Relaxed structures: P63/mmc C(0001) on I4/mmm Ba2PbO4(101)

12 cells of C(0001) on 2 of Ba2PbO4(101), with [11-20] along [11-1]; the film is strained by −0.9% and −3.4% in the plane and −0.1% along its normal. The learned potential PET-MAD placed the film on the substrate, for up to three pairs of terminations. DFT then relaxed up to 6 Å on each side of the interface, with the rest of the substrate held and the rest of the film rigid, and the same atoms of each slab alone.

The interface (20 Ba, 96 C, 40 O and 10 Pb atoms), relaxed in r2SCAN+rVV10:
166
Lattice="-2.1552 6.9642 0 -8.6206 0 0 0 0 48" pbc="T T F"
O -8.597 6.239 7.306
Ba -8.401 0.772 8.041
Ba -4.517 0.79 8.073
O -8.599 3.065 8.993
O -4.319 3.103 9.01
O -2.133 0.337 9.088
Pb -8.606 5.184 9.12
Pb -4.31 5.172 9.312
O -2.166 5.337 9.444
O -6.442 5.419 9.439
O -6.474 0.401 9.981
Ba -2.079 2.81 10.684
Ba -6.509 2.84 10.823
O -8.633 4.723 11.356
O -4.316 4.982 11.434
Ba -6.577 6.471 11.987
Ba -2.051 6.451 11.989
O -8.629 1.949 12.739
O -4.309 1.988 12.688
Pb -8.621 4.002 13.41
O -6.466 4.002 13.41
Pb -4.31 4.002 13.41
O -2.155 4.002 13.41
O -8.621 6.056 14.079
O -4.31 6.056 14.079
Ba -6.466 1.512 14.867
Ba -2.155 1.512 14.867
O -8.621 3.335 15.46
O -4.31 3.335 15.46
Ba -6.466 5.158 16.053
Ba -2.155 5.158 16.053
O -8.621 0.613 16.84
O -4.31 0.613 16.84
Pb -8.621 2.668 17.509
O -6.466 2.668 17.509
Pb -4.31 2.668 17.509
O -2.155 2.668 17.509
O -8.621 4.723 18.178
O -4.31 4.723 18.178
Ba -6.466 0.178 18.965
Ba -2.155 0.178 18.965
O -8.621 2.001 19.559
O -4.31 2.001 19.559
Ba -6.466 3.824 20.152
Ba -2.155 3.824 20.152
O -6.465 6.243 20.939
O -2.155 6.243 20.939
Pb -8.621 1.334 21.608
O -6.466 1.334 21.608
Pb -4.31 1.334 21.608
O -2.155 1.334 21.608
O -8.63 3.361 22.312
O -4.299 3.395 22.265
Ba -8.509 5.845 23.036
Ba -4.409 5.861 23.033
O -8.621 0.426 23.591
O -4.288 0.617 23.651
Ba -6.421 2.507 24.195
Ba -2.205 2.53 24.297
O -6.45 4.957 25.016
O -2.122 0.032 25.598
O -8.64 6.921 25.59
Pb -8.608 0.182 25.694
O -2.155 5 25.788
Pb -4.312 0.172 25.866
O -8.586 2.243 26.029
O -4.337 2.291 25.984
Ba -8.426 4.581 26.935
Ba -4.482 4.586 26.933
O -6.46 6.11 27.686
C -8.301 0.864 30.134
C -0.693 1.826 30.12
C -9.024 3.182 30.141
C -1.411 4.15 30.132
C -9.742 5.508 30.148
C -2.132 6.475 30.12
C -2.314 0.088 30.215
C -6.974 1.245 30.209
C -2.02 1.442 30.153
C -3.03 2.407 30.198
C -7.698 3.568 30.233
C -2.736 3.761 30.159
C -3.747 4.727 30.22
C -8.417 5.89 30.239
C -3.458 6.086 30.174
C -5.965 0.28 30.275
C -4.642 0.666 30.308
C -4.352 2.018 30.277
C -6.686 2.602 30.256
C -5.361 2.987 30.302
C -5.074 4.347 30.309
C -7.407 4.924 30.296
C -6.083 5.313 30.342
C -5.789 6.666 30.304
C -2.331 0.068 33.543
C -1.005 0.453 33.52
C -0.715 1.808 33.515
C -8.011 2.193 33.537
C -3.049 2.385 33.537
C -1.724 2.776 33.517
C -1.433 4.131 33.519
C -8.727 4.517 33.542
C -3.769 4.709 33.542
C -2.444 5.096 33.519
C -2.151 6.452 33.519
C -9.445 6.837 33.536
C -4.667 0.646 33.577
C -3.342 1.031 33.556
C -7 1.228 33.553
C -5.675 1.615 33.574
C -5.382 2.97 33.577
C -4.056 3.354 33.556
C -7.72 3.549 33.552
C -6.395 3.932 33.577
C -6.102 5.287 33.579
C -4.777 5.677 33.559
C -8.435 5.872 33.557
C -7.11 6.254 33.581
C -2.214 0.11 36.888
C -5.872 0.306 36.888
C -4.549 0.691 36.888
C -8.207 0.886 36.888
C -6.884 1.271 36.888
C -1.921 1.466 36.888
C -0.598 1.851 36.888
C -4.255 2.047 36.888
C -2.932 2.432 36.888
C -6.59 2.627 36.888
C -5.267 3.012 36.888
C -8.925 3.208 36.888
C -7.602 3.592 36.888
C -2.639 3.788 36.888
C -1.316 4.173 36.888
C -4.974 4.368 36.888
C -3.651 4.753 36.888
C -7.309 4.949 36.888
C -5.986 5.333 36.888
C -9.643 5.529 36.888
C -8.32 5.914 36.888
C -3.357 6.109 36.888
C -2.034 6.494 36.888
C -5.692 6.69 36.888
C -2.174 0.119 40.439
C -0.851 0.503 40.438
C -4.509 0.699 40.439
C -3.185 1.084 40.438
C -6.844 1.28 40.439
C -5.52 1.664 40.438
C -9.178 1.86 40.439
C -7.855 2.245 40.438
C -2.893 2.44 40.439
C -1.569 2.825 40.438
C -5.227 3.021 40.439
C -3.904 3.405 40.438
C -7.562 3.601 40.439
C -6.239 3.986 40.438
C -9.897 4.181 40.439
C -8.573 4.566 40.438
C -3.611 4.762 40.439
C -2.287 5.146 40.438
C -5.946 5.342 40.439
C -4.622 5.727 40.438
C -8.28 5.923 40.439
C -6.957 6.307 40.438
C -10.615 6.503 40.439
C -9.292 6.887 40.438

The slab of I4/mmm Ba2PbO4(101) alone (20 Ba, 40 O and 10 Pb atoms), relaxed in r2SCAN+rVV10:
70
Lattice="-2.1552 6.9642 0 -8.6206 0 0 0 0 33.6" pbc="T T F"
O -8.597 6.239 6.599
Ba -8.401 0.772 7.333
Ba -4.517 0.79 7.365
O -8.599 3.065 8.285
O -4.319 3.103 8.302
O -2.133 0.337 8.38
Pb -8.606 5.184 8.412
Pb -4.31 5.172 8.604
O -2.166 5.337 8.736
O -6.442 5.419 8.731
O -6.474 0.401 9.273
Ba -2.079 2.81 9.976
Ba -6.509 2.84 10.115
O -8.633 4.723 10.648
O -4.316 4.982 10.726
Ba -6.577 6.471 11.279
Ba -2.051 6.451 11.281
O -8.629 1.949 12.031
O -4.309 1.988 11.98
Pb -8.621 4.002 12.703
O -6.466 4.002 12.703
Pb -4.31 4.002 12.703
O -2.155 4.002 12.703
O -8.621 6.056 13.371
O -4.31 6.056 13.371
Ba -6.466 1.512 14.159
Ba -2.155 1.512 14.159
O -8.621 3.335 14.752
O -4.31 3.335 14.752
Ba -6.466 5.158 15.345
Ba -2.155 5.158 15.345
O -8.621 0.613 16.133
O -4.31 0.613 16.133
Pb -8.621 2.668 16.802
O -6.466 2.668 16.802
Pb -4.31 2.668 16.802
O -2.155 2.668 16.802
O -8.621 4.723 17.47
O -4.31 4.723 17.47
Ba -6.466 0.178 18.257
Ba -2.155 0.178 18.257
O -8.621 2.001 18.851
O -4.31 2.001 18.851
Ba -6.466 3.824 19.444
Ba -2.155 3.824 19.444
O -6.465 6.243 20.232
O -2.155 6.243 20.232
Pb -8.621 1.334 20.9
O -6.466 1.334 20.9
Pb -4.31 1.334 20.9
O -2.155 1.334 20.9
O -8.627 3.357 21.605
O -4.301 3.394 21.558
Ba -8.507 5.841 22.32
Ba -4.419 5.858 22.323
O -8.626 0.399 22.873
O -4.293 0.614 22.946
Ba -6.424 2.497 23.483
Ba -2.227 2.52 23.597
O -6.459 4.942 24.315
O -2.139 0.022 24.884
O -8.648 6.902 24.864
Pb -8.619 0.171 24.975
O -2.176 4.997 25.125
Pb -4.325 0.166 25.182
O -8.6 2.231 25.295
O -4.352 2.284 25.285
Ba -8.424 4.57 26.201
Ba -4.517 4.586 26.237
O -6.489 6.073 26.992

The strained slab of P63/mmc C(0001) alone (96 C atoms), relaxed in r2SCAN+rVV10:
96
Lattice="-2.1552 6.9642 0 -8.6206 0 0 0 0 24" pbc="T T F"
C -2.291 0.077 7.073
C -5.949 0.271 7.073
C -4.625 0.66 7.073
C -8.288 0.856 7.073
C -6.961 1.235 7.073
C -2 1.433 7.073
C -0.677 1.822 7.073
C -4.335 2.016 7.073
C -3.009 2.4 7.073
C -6.671 2.592 7.073
C -5.347 2.981 7.073
C -9.002 3.176 7.073
C -7.677 3.562 7.073
C -2.718 3.756 7.073
C -1.392 4.141 7.073
C -5.053 4.335 7.073
C -3.728 4.723 7.073
C -7.385 4.917 7.072
C -6.06 5.303 7.073
C -9.721 5.497 7.072
C -8.396 5.881 7.073
C -3.435 6.077 7.073
C -2.11 6.463 7.073
C -5.771 6.658 7.073
C -2.368 0.052 10.431
C -1.042 0.435 10.431
C -4.702 0.629 10.431
C -3.376 1.019 10.431
C -7.037 1.211 10.431
C -5.711 1.596 10.431
C -0.751 1.791 10.431
C -8.046 2.177 10.431
C -3.084 2.373 10.431
C -1.759 2.759 10.431
C -5.421 2.951 10.431
C -4.095 3.338 10.431
C -7.754 3.531 10.431
C -6.43 3.918 10.431
C -1.47 4.114 10.431
C -8.764 4.497 10.431
C -3.804 4.694 10.431
C -2.478 5.081 10.431
C -6.138 5.272 10.431
C -4.813 5.661 10.431
C -8.475 5.853 10.431
C -7.148 6.237 10.431
C -2.187 6.435 10.431
C -9.484 6.821 10.43
C -2.309 0.08 13.735
C -5.967 0.276 13.735
C -4.644 0.66 13.735
C -8.302 0.856 13.735
C -6.979 1.241 13.735
C -2.016 1.436 13.735
C -0.693 1.821 13.735
C -4.351 2.017 13.735
C -3.028 2.402 13.735
C -6.686 2.597 13.735
C -5.362 2.982 13.735
C -9.02 3.178 13.735
C -7.697 3.562 13.735
C -2.734 3.758 13.735
C -1.411 4.143 13.735
C -5.069 4.338 13.735
C -3.746 4.723 13.735
C -7.404 4.919 13.735
C -6.081 5.303 13.735
C -9.739 5.499 13.735
C -8.415 5.884 13.735
C -3.453 6.079 13.735
C -2.13 6.464 13.735
C -5.788 6.66 13.735
C -2.269 0.089 17.286
C -0.946 0.473 17.285
C -4.604 0.669 17.286
C -3.281 1.054 17.285
C -6.939 1.25 17.286
C -5.615 1.634 17.285
C -0.653 1.83 17.286
C -7.95 2.215 17.285
C -2.988 2.41 17.286
C -1.664 2.795 17.285
C -5.322 2.991 17.286
C -3.999 3.375 17.285
C -7.657 3.571 17.286
C -6.334 3.955 17.285
C -1.371 4.151 17.286
C -8.668 4.536 17.285
C -3.706 4.732 17.286
C -2.383 5.116 17.285
C -6.041 5.312 17.286
C -4.717 5.697 17.285
C -8.376 5.892 17.286
C -7.052 6.277 17.285
C -2.09 6.473 17.286
C -9.387 6.857 17.285
